Relaxed structures from a DFT study of these cases:
- tetrakis(ethylmethylamido)hafnium adsorbed on a full inhibitor layer of 3-hexyne (bound by hexyne → C6H9* + ½ H2; 3.4 per nm²) on bare W(110)
- the reaction Hf(NEtMe)4 → C12H31HfN4* + H* (by C-H scission; Hf(NEtMe)4 = tetrakis(ethylmethylamido)hafnium) at a full inhibitor layer of 3-hexyne (bound by hexyne → C6H9* + ½ H2; 3.4 per nm²) on bare W(110)
- the reaction Hf(NEtMe)4 → Hf(NEtMe)3* + NEtMe* (Hf(NEtMe)4 = tetrakis(ethylmethylamido)hafnium) at a full inhibitor layer of 3-hexyne (bound by hexyne → C6H9* + ½ H2; 3.4 per nm²) on bare W(110)
- tetrakis(ethylmethylamido)hafnium adsorbed on a full inhibitor layer of 3-hexyne (bound by hexyne → C6H9* + ½ H2; 3.4 per nm²), less one molecule per cell, on bare W(110)
- the reaction Hf(NEtMe)4 → C12H31HfN4* + H* (by C-H scission; Hf(NEtMe)4 = tetrakis(ethylmethylamido)hafnium) at a full inhibitor layer of 3-hexyne (bound by hexyne → C6H9* + ½ H2; 3.4 per nm²), less one molecule per cell, on bare W(110)
- the reaction Hf(NEtMe)4 → Hf(NEtMe)3* + NEtMe* (Hf(NEtMe)4 = tetrakis(ethylmethylamido)hafnium) at a full inhibitor layer of 3-hexyne (bound by hexyne → C6H9* + ½ H2; 3.4 per nm²), less one molecule per cell, on bare W(110)

They can include metastable forms and reference structures, such as a clean host or a free molecule. Learned potentials proposed many of the starting structures, and made any amorphous part.

A slab (C36H68HfN4W84), relaxed in r2SCAN+rVV10 with the first 42 atoms held:
193
Lattice="12.9382 0 0 -5.9863 11.47 0 0 0 30" pbc="T T F"
W 3.862 0.273 6
W 11.586 0.819 6
W 6.373 1.365 6
W 1.159 1.912 6
W 8.883 2.458 6
W 3.669 3.004 6
W -1.545 3.55 6
W 6.179 4.096 6
W 0.965 4.643 6
W 8.69 5.189 6
W 3.476 5.735 6
W -1.738 6.281 6
W 5.986 6.827 6
W 0.772 7.374 6
W 8.497 7.92 6
W 3.283 8.466 6
W -1.931 9.012 6
W 5.793 9.558 6
W 0.579 10.104 6
W -4.635 10.651 6
W 3.09 11.197 6
W 0 0 8.235
W 7.724 0.546 8.235
W 2.51 1.092 8.235
W 10.235 1.639 8.235
W 5.021 2.185 8.235
W -0.193 2.731 8.235
W 7.531 3.277 8.235
W 2.317 3.823 8.235
W 10.042 4.37 8.235
W 4.828 4.916 8.235
W -0.386 5.462 8.235
W 7.338 6.008 8.235
W 2.124 6.554 8.235
W -3.09 7.101 8.235
W 4.635 7.647 8.235
W -0.579 8.193 8.235
W 7.145 8.739 8.235
W 1.931 9.285 8.235
W -3.283 9.832 8.235
W 4.441 10.378 8.235
W -0.772 10.924 8.235
W 6.37 1.378 10.441
W -1.743 6.282 10.45
W 8.508 7.903 10.446
W 3.865 0.289 10.476
W 11.566 0.799 10.493
W 1.16 1.912 10.488
W 8.889 2.438 10.46
W 3.671 3.024 10.453
W -1.539 3.555 10.481
W 6.174 4.091 10.489
W 0.973 4.653 10.493
W 8.686 5.173 10.476
W 3.472 5.739 10.47
W 5.99 6.823 10.496
W 0.761 7.378 10.489
W 3.304 8.469 10.508
W -1.932 9.013 10.468
W 5.807 9.56 10.475
W 0.569 10.118 10.458
W -4.629 10.634 10.459
W 3.077 11.186 10.477
W 7.713 0.526 12.623
W 2.52 1.08 12.632
W 10.026 4.38 12.613
W -3.086 7.083 12.598
W -0.591 8.197 12.627
W 7.146 8.737 12.642
W -3.283 9.837 12.602
W -0.773 10.902 12.617
W 0.049 0.042 12.72
W 10.204 1.672 12.666
W 5.007 2.146 12.697
W -0.207 2.741 12.679
W 7.544 3.274 12.658
W 2.322 3.813 12.674
W 4.841 4.924 12.679
W -0.427 5.477 12.68
W 7.361 5.986 12.682
W 4.663 7.66 12.704
W 1.87 9.266 12.738
W 2.173 6.572 12.758
W 4.448 10.378 12.773
C 9.384 0.395 14.233
C 5.804 3.483 14.166
C 0.587 3.992 14.223
C 6.613 4.657 14.246
C 1.227 5.262 14.152
C 6.236 10.155 14.162
C 2.669 10.641 14.174
C 5.528 8.924 14.274
C 5.196 2.398 14.926
C 2.007 9.606 14.941
C 6.867 11.202 14.938
C 1.828 6.266 14.997
H 3.262 3.277 15.285
H 1.127 7.028 15.334
H -4.202 10.191 15.332
H 12.155 0.415 15.417
H 5.907 1.71 15.379
H 10.429 1.878 15.39
H -0.184 2.39 15.436
H 7.524 6.201 15.436
H 2.658 8.846 15.363
H 0.203 10.714 15.367
H -3.58 7.716 15.453
C 9.717 1.056 15.563
H 7.985 2.337 15.649
C 0.231 3.395 15.58
C 7.223 5.151 15.558
H 3.67 5.338 15.627
H 4.741 7.404 15.558
C 5.402 8.271 15.642
H 8.169 4.61 15.681
C 3.96 2.592 15.769
H -1.685 4.365 15.809
C 0.805 9.905 15.8
C -4.866 10.928 15.798
H 1.696 0.376 15.947
H 3.446 1.636 15.895
H 6.391 7.861 15.874
H 0.157 9.027 15.891
H 1.159 3.251 16.147
C 2.819 5.869 16.057
H -1.925 7.833 16.064
H 10.232 0.326 16.196
C 8.501 1.615 16.287
H -2.849 6.344 16.289
C -2.92 7.433 16.282
C -0.75 4.25 16.367
H 7.794 0.824 16.542
H -0.347 5.251 16.542
H 3.191 6.745 16.592
H 3.99 9.612 16.631
H 5.429 5.508 16.744
H 4.181 2.986 16.772
C 6.384 4.989 16.817
H 2.365 5.213 16.813
C 4.965 9.158 16.804
H 1.085 10.201 16.82
H -5.141 10.55 16.794
H 6.183 3.934 17.01
H 5.685 9.958 16.977
H -2.564 11.303 17.13
H 8.798 2.121 17.208
H -0.974 3.792 17.334
H -1.284 10.133 17.377
H -3.564 9.07 17.513
H 5.055 0.383 17.568
C -3.44 7.988 17.606
H 6.925 5.394 17.676
H 1.46 7.743 17.738
H 4.901 8.561 17.718
H 8.489 7.581 17.803
C -1.695 11.08 17.759
H 2.323 1.546 18.184
H -2.23 5.642 18.404
H 0.13 6.86 18.496
C 0.967 7.532 18.699
N -2.569 7.72 18.735
H 2.241 9.77 18.7
C 2.245 1.293 19.243
C -2.603 6.337 19.168
N -2.018 10.962 19.168
H 1.696 6.988 19.322
N 0.517 8.753 19.339
H 6.637 0.073 19.428
H 1.443 0.56 19.357
H 9.312 6.021 19.429
H 4.351 1.497 19.643
C 1.642 9.624 19.617
C 3.562 0.736 19.781
H 1.965 2.202 19.78
Hf -1.462 9.101 19.753
H -1.982 6.2 20.06
C 1.232 10.982 20.162
H 2.323 9.132 20.333
H 8.101 0.099 20.421
H -4.202 8.414 20.742
H 3.476 0.571 20.86
H -4.029 10.13 21.136
H 0.625 10.883 21.068
C -4.125 9.129 21.566
N -1.672 8.843 21.772
H 7.879 9.097 22.128
H 0.378 8.588 22.158
C -2.945 8.805 22.469
C -0.578 8.572 22.685
H -3.098 7.811 22.924
H -0.68 7.585 23.161
H -2.926 9.518 23.31
H -0.534 9.316 23.496

A slab (C36H68HfN4W84), relaxed in r2SCAN+rVV10 with the first 42 atoms held:
193
Lattice="12.9382 0 0 -5.9863 11.47 0 0 0 30" pbc="T T F"
W 3.862 0.273 6
W 11.586 0.819 6
W 6.373 1.365 6
W 1.159 1.912 6
W 8.883 2.458 6
W 3.669 3.004 6
W -1.545 3.55 6
W 6.179 4.096 6
W 0.965 4.643 6
W 8.69 5.189 6
W 3.476 5.735 6
W -1.738 6.281 6
W 5.986 6.827 6
W 0.772 7.374 6
W 8.497 7.92 6
W 3.283 8.466 6
W -1.931 9.012 6
W 5.793 9.558 6
W 0.579 10.104 6
W -4.635 10.651 6
W 3.09 11.197 6
W 0 0 8.235
W 7.724 0.546 8.235
W 2.51 1.092 8.235
W 10.235 1.639 8.235
W 5.021 2.185 8.235
W -0.193 2.731 8.235
W 7.531 3.277 8.235
W 2.317 3.823 8.235
W 10.042 4.37 8.235
W 4.828 4.916 8.235
W -0.386 5.462 8.235
W 7.338 6.008 8.235
W 2.124 6.554 8.235
W -3.09 7.101 8.235
W 4.635 7.647 8.235
W -0.579 8.193 8.235
W 7.145 8.739 8.235
W 1.931 9.285 8.235
W -3.283 9.832 8.235
W 4.441 10.378 8.235
W -0.772 10.924 8.235
W 6.37 1.379 10.44
W -1.744 6.282 10.449
W 8.507 7.904 10.445
W 3.864 0.289 10.476
W 11.566 0.799 10.492
W 1.16 1.912 10.488
W 8.889 2.437 10.459
W 3.67 3.024 10.453
W -1.539 3.555 10.481
W 6.173 4.09 10.489
W 0.973 4.654 10.493
W 8.686 5.172 10.475
W 3.472 5.739 10.468
W 5.99 6.824 10.497
W 0.761 7.378 10.488
W 3.305 8.469 10.507
W -1.932 9.013 10.468
W 5.807 9.56 10.476
W 0.569 10.119 10.459
W -4.629 10.634 10.459
W 3.077 11.185 10.477
W 7.713 0.527 12.623
W 2.519 1.08 12.633
W 10.026 4.379 12.614
W -3.086 7.082 12.597
W -0.592 8.198 12.626
W 7.146 8.738 12.642
W -3.284 9.836 12.602
W -0.773 10.902 12.618
W 0.05 0.043 12.721
W 10.205 1.671 12.666
W 5.005 2.146 12.695
W -0.209 2.74 12.678
W 7.543 3.275 12.659
W 2.319 3.814 12.673
W 4.841 4.925 12.679
W -0.429 5.477 12.681
W 7.362 5.987 12.681
W 4.662 7.66 12.707
W 1.869 9.266 12.736
W 2.173 6.573 12.755
W 4.448 10.376 12.778
C 1.232 5.261 14.15
C 9.382 0.396 14.236
C 5.801 3.482 14.164
C 0.582 3.997 14.22
C 6.612 4.655 14.246
C 6.231 10.156 14.161
C 2.663 10.644 14.173
C 5.537 8.917 14.278
C 5.191 2.397 14.923
C 1.993 9.612 14.938
C 6.868 11.197 14.94
C 1.831 6.269 14.992
H 3.263 3.289 15.282
H 1.127 7.025 15.335
H -4.203 10.177 15.34
H 0.188 10.727 15.343
H 12.159 0.413 15.417
H 5.902 1.71 15.379
H 10.433 1.863 15.409
H -0.196 2.397 15.43
H 7.498 6.205 15.444
H 2.638 8.849 15.365
C 9.713 1.047 15.572
C 0.218 3.402 15.575
C 7.218 5.149 15.559
H 3.681 5.349 15.603
H 4.848 7.362 15.586
H -3.651 7.727 15.582
H 7.986 2.335 15.653
H 8.175 4.626 15.673
C 5.451 8.271 15.656
C 3.954 2.594 15.764
H -1.704 4.365 15.79
C 0.784 9.916 15.783
C -4.87 10.911 15.806
H 3.431 1.642 15.883
H 6.467 7.93 15.89
H 0.132 9.04 15.868
H 1.691 0.357 15.968
C 2.838 5.883 16.042
H 1.142 3.261 16.148
H -1.972 7.872 16.111
H 10.217 0.308 16.203
C 8.496 1.61 16.292
C -0.77 4.259 16.353
H -2.861 6.372 16.394
C -2.949 7.461 16.382
H 7.786 0.821 16.544
H -0.374 5.264 16.523
H 3.218 6.765 16.56
H 3.962 9.535 16.633
H 4.175 2.982 16.769
C 6.389 4.961 16.821
H 2.396 5.233 16.812
H 5.419 5.453 16.754
C 4.965 9.145 16.807
H 1.052 10.213 16.806
H -5.156 10.524 16.795
H 6.219 3.901 17.014
H 5.633 9.992 16.964
H 8.793 2.114 17.215
H -2.588 11.35 17.193
H -0.996 3.806 17.321
H -1.297 10.179 17.371
H 5.054 0.429 17.534
H -3.554 9.098 17.632
H 6.923 5.38 17.678
H 1.509 7.799 17.668
C -3.41 8.018 17.725
H 4.942 8.56 17.731
C -1.684 11.128 17.771
H 8.536 7.598 17.975
H 2.357 1.593 18.283
H -2.114 5.697 18.481
H 0.22 6.919 18.498
H 2.327 9.836 18.574
C 1.06 7.602 18.654
N -2.481 7.771 18.812
N -1.929 11.017 19.196
H 6.74 0.152 19.307
C 2.331 1.34 19.345
C -2.47 6.391 19.254
H 1.819 7.074 19.253
N 0.627 8.83 19.291
H 1.541 0.6 19.496
C 1.757 9.711 19.512
H 4.453 1.556 19.643
H 9.463 6.057 19.559
C 3.675 0.792 19.822
Hf -1.339 9.165 19.772
H 2.069 2.246 19.894
C 1.362 11.081 20.035
H -1.812 6.272 20.122
H 8.237 0.207 20.248
H 2.462 9.238 20.218
H 3.64 0.632 20.904
H -4.037 8.404 20.935
H 0.785 11.006 20.963
H -3.865 10.145 21.196
C -3.927 9.176 21.701
N -1.462 8.949 21.805
H 0.606 8.722 22.101
H 8.107 9.177 22.311
C -2.7 8.927 22.563
C -0.322 8.728 22.674
H -2.81 7.959 23.08
H -0.396 7.764 23.201
H -0.243 9.51 23.445
H -2.656 9.688 23.36

A slab (C36H68HfN4W84), relaxed in r2SCAN+rVV10 with the first 42 atoms held:
193
Lattice="12.9382 0 0 -5.9863 11.47 0 0 0 30" pbc="T T F"
W 3.862 0.273 6
W 11.586 0.819 6
W 6.373 1.365 6
W 1.159 1.912 6
W 8.883 2.458 6
W 3.669 3.004 6
W -1.545 3.55 6
W 6.179 4.096 6
W 0.965 4.643 6
W 8.69 5.189 6
W 3.476 5.735 6
W -1.738 6.281 6
W 5.986 6.827 6
W 0.772 7.374 6
W 8.497 7.92 6
W 3.283 8.466 6
W -1.931 9.012 6
W 5.793 9.558 6
W 0.579 10.104 6
W -4.635 10.651 6
W 3.09 11.197 6
W 0 0 8.235
W 7.724 0.546 8.235
W 2.51 1.092 8.235
W 10.235 1.639 8.235
W 5.021 2.185 8.235
W -0.193 2.731 8.235
W 7.531 3.277 8.235
W 2.317 3.823 8.235
W 10.042 4.37 8.235
W 4.828 4.916 8.235
W -0.386 5.462 8.235
W 7.338 6.008 8.235
W 2.124 6.554 8.235
W -3.09 7.101 8.235
W 4.635 7.647 8.235
W -0.579 8.193 8.235
W 7.145 8.739 8.235
W 1.931 9.285 8.235
W -3.283 9.832 8.235
W 4.441 10.378 8.235
W -0.772 10.924 8.235
W 6.375 1.381 10.442
W 3.67 3.026 10.45
W 8.504 7.913 10.435
W 3.865 0.287 10.471
W 11.568 0.799 10.494
W 1.161 1.911 10.484
W 8.892 2.449 10.466
W -1.54 3.552 10.48
W 6.178 4.092 10.483
W 0.971 4.655 10.493
W 8.693 5.189 10.494
W 3.47 5.741 10.468
W -1.746 6.284 10.454
W 5.991 6.823 10.498
W 0.765 7.379 10.477
W 3.306 8.47 10.502
W -1.943 8.999 10.474
W 5.807 9.561 10.472
W 0.57 10.122 10.454
W -4.629 10.634 10.456
W 3.079 11.191 10.476
W 7.718 0.533 12.624
W 2.529 1.079 12.624
W 10.019 4.37 12.643
W -0.557 8.21 12.614
W 7.148 8.715 12.639
W -3.278 9.844 12.616
W -0.753 10.927 12.612
W 0.06 0.029 12.708
W 10.212 1.674 12.672
W 5.002 2.15 12.686
W -0.194 2.724 12.673
W 7.538 3.281 12.667
W 2.34 3.813 12.67
W 4.836 4.923 12.674
W -0.413 5.448 12.651
W 7.347 5.987 12.686
W 4.652 7.659 12.699
W 1.884 9.277 12.73
W 2.157 6.584 12.75
W -3.094 7.045 12.75
W 4.452 10.383 12.767
H -2.241 8.54 13.614
C 1.206 5.259 14.146
C 6.241 10.134 14.149
C 9.391 0.401 14.233
C 5.798 3.465 14.157
C 0.614 3.969 14.211
C 2.683 10.646 14.175
C 6.575 4.656 14.257
C 5.512 8.917 14.267
C 5.157 2.398 14.914
C -2.753 6.52 14.944
C 2.029 9.601 14.935
C 6.875 11.171 14.932
C 1.76 6.294 14.984
H -1.671 6.423 15.108
H 9.766 5.543 15.226
H -4.142 10.246 15.234
H 3.317 3.443 15.263
H 1.027 7.037 15.294
H 2.685 8.839 15.347
H 12.165 0.378 15.421
H 5.839 1.693 15.386
H 10.434 1.904 15.359
H -0.001 2.257 15.353
H 0.239 10.712 15.389
C 0.332 3.285 15.544
H 7.413 6.177 15.514
C 9.725 1.082 15.55
H 7.982 2.347 15.606
C 7.103 5.13 15.605
H 4.652 7.446 15.56
C 5.348 8.285 15.642
H 3.27 1.746 15.718
C 3.901 2.639 15.714
H 3.599 5.426 15.668
H -2.842 8.557 15.652
H 8.03 4.578 15.787
C 0.832 9.885 15.802
C -4.856 10.873 15.777
H -1.655 4.038 15.891
H 8.6 7.68 15.883
H 6.316 7.835 15.889
H 0.175 9.01 15.869
H 1.637 0.331 16.046
C -3.24 7.584 15.956
H 1.282 3.186 16.081
C 2.729 5.939 16.077
H 10.249 0.371 16.196
C 8.505 1.647 16.263
C -0.691 4.002 16.404
H 7.805 0.856 16.536
H -0.387 5.03 16.606
H 3.07 6.831 16.607
H 3.999 9.715 16.593
H 3.579 0.013 16.696
H 5.221 5.437 16.657
H -5.1 10.35 16.713
H 4.099 2.913 16.76
C 6.186 4.957 16.806
H 2.275 5.28 16.83
C 4.937 9.198 16.793
H 1.112 10.15 16.832
H 6.013 3.9 17.011
H 5.703 9.947 16.995
H -1.374 10.108 16.993
H 8.798 2.18 17.171
H 10.166 5.232 17.324
N -2.828 7.362 17.334
H -0.824 3.488 17.36
C -1.824 10.989 17.478
H 6.642 5.4 17.695
H 4.804 8.603 17.7
H 4.999 0.186 17.751
H 8.623 5.924 17.849
H -0.149 6.732 17.791
H 2.261 1.595 17.949
C 9.713 6.066 17.869
H 1.325 7.702 17.921
C 0.492 7.265 18.494
H 0.983 0.535 18.557
H 7.85 8.057 18.559
N -2.602 10.577 18.625
C 1.874 1.099 18.842
H -2.91 5.968 18.916
Hf -2.261 8.591 18.884
H 0.931 6.529 19.188
N -0.259 8.289 19.193
C 2.925 0.186 19.47
C 7.553 8.5 19.517
H 1.51 9.362 19.541
H 7.742 9.575 19.462
H 1.58 1.877 19.551
H 6.477 8.353 19.623
H 3.784 0.81 19.777
H -0.297 10.982 20.008
C 0.616 9.021 20.091
H -3.466 11.216 20.387
N -3.206 8.035 20.61
C 8.292 7.871 20.689
C -0.046 10.22 20.747
H 8.032 6.799 20.75
H 0.994 8.338 20.871
H -0.968 9.94 21.265
H 0.624 10.666 21.483
H 7.922 8.321 21.625
H -1.473 7.594 21.711
C -2.557 7.5 21.79
H -2.789 6.432 21.933
H -2.881 8.023 22.702

A slab (C36H68HfN4W84), relaxed in r2SCAN+rVV10 with the first 42 atoms held:
193
Lattice="12.9382 0 0 -5.9863 11.47 0 0 0 30" pbc="T T F"
W 3.862 0.273 6
W 11.586 0.819 6
W 6.373 1.365 6
W 1.159 1.912 6
W 8.883 2.458 6
W 3.669 3.004 6
W -1.545 3.55 6
W 6.179 4.096 6
W 0.965 4.643 6
W 8.69 5.189 6
W 3.476 5.735 6
W -1.738 6.281 6
W 5.986 6.827 6
W 0.772 7.374 6
W 8.497 7.92 6
W 3.283 8.466 6
W -1.931 9.012 6
W 5.793 9.558 6
W 0.579 10.104 6
W -4.635 10.651 6
W 3.09 11.197 6
W 0 0 8.235
W 7.724 0.546 8.235
W 2.51 1.092 8.235
W 10.235 1.639 8.235
W 5.021 2.185 8.235
W -0.193 2.731 8.235
W 7.531 3.277 8.235
W 2.317 3.823 8.235
W 10.042 4.37 8.235
W 4.828 4.916 8.235
W -0.386 5.462 8.235
W 7.338 6.008 8.235
W 2.124 6.554 8.235
W -3.09 7.101 8.235
W 4.635 7.647 8.235
W -0.579 8.193 8.235
W 7.145 8.739 8.235
W 1.931 9.285 8.235
W -3.283 9.832 8.235
W 4.441 10.378 8.235
W -0.772 10.924 8.235
W 6.372 1.381 10.439
W 3.672 3.028 10.448
W 8.502 7.905 10.444
W 3.866 0.289 10.472
W 11.566 0.795 10.489
W 1.162 1.914 10.483
W 8.888 2.439 10.459
W -1.539 3.552 10.468
W 6.179 4.093 10.487
W 0.975 4.659 10.492
W 8.692 5.185 10.48
W 3.477 5.739 10.467
W -1.741 6.289 10.456
W 5.99 6.828 10.498
W 0.767 7.382 10.487
W 3.302 8.469 10.51
W -1.938 9.004 10.476
W 5.805 9.562 10.474
W 0.565 10.112 10.464
W -4.628 10.632 10.46
W 3.074 11.186 10.476
W 7.704 0.531 12.624
W 2.531 1.095 12.637
W 10.041 4.37 12.6
W 7.15 8.75 12.64
W -3.3 9.846 12.604
W -0.776 10.926 12.623
W 0.032 0.05 12.717
W 10.209 1.673 12.659
W 5.019 2.175 12.68
W -0.2 2.728 12.664
W 7.554 3.28 12.665
W 2.341 3.805 12.671
W 4.852 4.941 12.676
W -0.399 5.43 12.651
W 7.388 5.999 12.68
W -3.04 7.081 12.68
W 4.662 7.66 12.706
W -0.623 8.216 12.677
W 1.85 9.265 12.74
W 2.173 6.575 12.751
W 4.441 10.374 12.771
H -2.497 11.137 13.737
C 1.248 5.245 14.14
C 9.373 0.414 14.228
C 5.811 3.489 14.156
C 0.603 3.978 14.214
C 6.607 4.672 14.239
C 6.218 10.159 14.162
C 2.697 10.636 14.163
C 5.526 8.92 14.285
C -1.86 7.504 14.646
H -0.817 7.945 14.73
C 5.155 2.432 14.914
C 2.045 9.607 14.942
C 6.79 11.236 14.943
C 1.807 6.282 14.98
H -1.698 6.496 15.04
H 3.311 3.488 15.221
H 1.072 7.012 15.319
H 2.699 8.826 15.319
H 12.033 0.429 15.374
H 5.826 1.724 15.397
H 10.435 1.867 15.405
H -0.104 2.342 15.418
H 7.454 6.232 15.442
H -3.763 8.213 15.429
H -4.201 10.43 15.393
H 0.253 10.689 15.419
C 9.683 1.079 15.563
H 7.992 2.416 15.553
C 0.256 3.367 15.566
C 7.191 5.171 15.556
H 3.708 5.495 15.614
H 4.827 7.385 15.611
H -2.438 9.364 15.568
H 3.266 1.815 15.75
C 3.899 2.704 15.704
H -1.711 4.219 15.749
H 8.154 4.664 15.68
C -2.695 8.306 15.688
C 5.43 8.293 15.672
H 6.446 7.954 15.913
C 0.918 9.946 15.875
C -4.977 11.028 15.866
C 2.815 5.949 16.046
H 1.448 0.522 16.137
H 1.18 3.277 16.149
H 0.323 9.061 16.124
H 10.142 0.34 16.227
C 8.469 1.706 16.233
C -0.782 4.172 16.33
H 7.73 0.953 16.505
H -0.44 5.195 16.504
H -2.888 5.845 16.599
H 3.112 6.849 16.59
H 3.941 9.568 16.639
H 4.102 3.028 16.736
H 5.376 5.441 16.735
C 6.352 4.964 16.809
H 2.415 5.246 16.792
C 4.942 9.176 16.817
H 1.281 10.355 16.828
H -5.262 10.525 16.802
H 3.523 0.225 16.903
H 6.195 3.899 16.991
H 5.612 10.021 16.978
H -1.17 10.518 17.02
H 8.764 2.242 17.139
N -2.491 7.888 17.059
H 8.672 6.739 17.244
H -1.006 3.714 17.297
C -3.174 6.627 17.314
C -1.68 11.323 17.569
H 5.052 0.654 17.701
H 6.868 5.383 17.677
H 4.914 8.591 17.741
H 0.99 6.914 17.891
H 2.442 1.759 18.281
H -2.95 6.246 18.316
H 8.234 8.591 18.468
H -0.557 6.457 18.605
H 2.02 9.055 18.606
C 0.367 7.016 18.791
Hf -1.88 8.829 18.808
N -2.185 10.819 18.828
H 1.31 0.532 18.856
H 0.657 11.126 18.999
N 0.09 8.407 19.11
C 2.134 1.183 19.156
C 1.308 9.109 19.45
C 7.928 8.735 19.511
H 0.886 6.509 19.619
H 6.853 8.554 19.558
C 3.294 0.366 19.723
H -4.83 9.78 19.771
C 1.08 10.559 19.83
H 1.766 1.888 19.904
H 4.111 1.057 19.994
H 2.023 11.028 20.117
H 8.387 6.758 20.24
H 1.805 8.588 20.285
N -2.827 7.959 20.397
C 8.669 7.804 20.458
H -3.006 11.343 20.648
H 0.388 10.636 20.672
H -2.408 6.102 21.335
C -2.177 7.176 21.43
H -1.095 7.296 21.378
H 8.324 7.997 21.486
H -2.506 7.485 22.433

A slab (C24H36W84), relaxed in r2SCAN+rVV10 with the first 42 atoms held:
144
Lattice="12.9382 0 0 -5.9863 11.47 0 0 0 25" pbc="T T F"
W 3.862 0.273 6
W 11.586 0.819 6
W 6.373 1.365 6
W 1.159 1.912 6
W 8.883 2.458 6
W 3.669 3.004 6
W -1.545 3.55 6
W 6.179 4.096 6
W 0.965 4.643 6
W 8.69 5.189 6
W 3.476 5.735 6
W -1.738 6.281 6
W 5.986 6.827 6
W 0.772 7.374 6
W 8.497 7.92 6
W 3.283 8.466 6
W -1.931 9.012 6
W 5.793 9.558 6
W 0.579 10.104 6
W -4.635 10.651 6
W 3.09 11.197 6
W 0 0 8.235
W 7.724 0.546 8.235
W 2.51 1.092 8.235
W 10.235 1.639 8.235
W 5.021 2.185 8.235
W -0.193 2.731 8.235
W 7.531 3.277 8.235
W 2.317 3.823 8.235
W 10.042 4.37 8.235
W 4.828 4.916 8.235
W -0.386 5.462 8.235
W 7.338 6.008 8.235
W 2.124 6.554 8.235
W -3.09 7.101 8.235
W 4.635 7.647 8.235
W -0.579 8.193 8.235
W 7.145 8.739 8.235
W 1.931 9.285 8.235
W -3.283 9.832 8.235
W 4.441 10.378 8.235
W -0.772 10.924 8.235
W 6.369 1.379 10.441
W -1.744 6.283 10.447
W 8.507 7.904 10.443
W 3.864 0.29 10.477
W 11.566 0.799 10.491
W 1.159 1.912 10.489
W 8.889 2.437 10.459
W 3.669 3.024 10.454
W -1.539 3.554 10.48
W 6.172 4.09 10.489
W 0.974 4.654 10.491
W 8.685 5.172 10.474
W 3.472 5.738 10.469
W 5.989 6.823 10.496
W 0.762 7.378 10.489
W 3.305 8.469 10.508
W -1.932 9.013 10.47
W 5.806 9.561 10.475
W 0.569 10.119 10.46
W -4.629 10.635 10.461
W 3.078 11.186 10.477
W 7.714 0.528 12.622
W 2.522 1.082 12.635
W 10.027 4.379 12.613
W -3.081 7.081 12.591
W -0.593 8.199 12.629
W 7.145 8.731 12.637
W -3.285 9.832 12.605
W -0.773 10.904 12.617
W 0.057 0.036 12.724
W 10.208 1.67 12.668
W 5.007 2.145 12.702
W -0.208 2.737 12.675
W 7.548 3.275 12.655
W 2.319 3.815 12.676
W 4.84 4.921 12.681
W -0.432 5.481 12.674
W 7.366 5.988 12.679
W 4.661 7.658 12.703
W 1.866 9.268 12.741
W 2.174 6.573 12.756
W 4.451 10.378 12.78
C 1.222 5.266 14.144
C 9.383 0.392 14.231
C 5.804 3.486 14.167
C 0.567 4.006 14.212
C 6.62 4.655 14.238
C 6.235 10.151 14.164
C 2.658 10.645 14.179
C 5.533 8.917 14.271
C 5.232 2.385 14.931
C 1.984 9.618 14.947
C 6.938 11.146 14.946
C 1.816 6.271 14.993
H 3.248 3.14 15.338
H 1.114 7.033 15.324
H -4.208 9.973 15.256
H 5.972 1.714 15.362
H 10.461 1.87 15.361
H -0.271 2.431 15.414
H 7.554 6.206 15.401
H 2.626 8.852 15.372
H 0.195 10.755 15.377
H 12.285 0.391 15.46
C 7.242 5.16 15.54
C 9.749 1.051 15.551
C 0.161 3.43 15.563
H 3.645 5.33 15.644
H 4.751 7.393 15.559
C 5.406 8.264 15.64
H 8.031 2.344 15.69
H -1.742 4.446 15.72
H 8.183 4.613 15.668
C 4.02 2.535 15.82
C 0.776 9.927 15.801
C -4.793 10.75 15.766
H 1.852 0.136 15.934
H 6.397 7.862 15.875
H 0.106 9.064 15.866
H 3.594 1.55 16.026
C 2.795 5.87 16.064
H 10.281 0.319 16.167
H 1.067 3.271 16.159
C 8.556 1.612 16.308
C -0.829 4.314 16.31
H -0.409 5.306 16.49
H 7.85 0.823 16.572
H 3.167 6.747 16.6
H 3.976 9.589 16.623
H 5.439 5.521 16.709
H -5.077 10.351 16.75
H 4.255 3.006 16.784
C 6.402 5.019 16.8
H 2.328 5.218 16.814
C 4.961 9.157 16.794
H 1.057 10.201 16.827
H 5.666 9.974 16.949
H 6.214 3.967 17.016
H 8.879 2.108 17.226
H -1.096 3.871 17.272
H 6.932 5.451 17.652
H 4.917 8.572 17.716
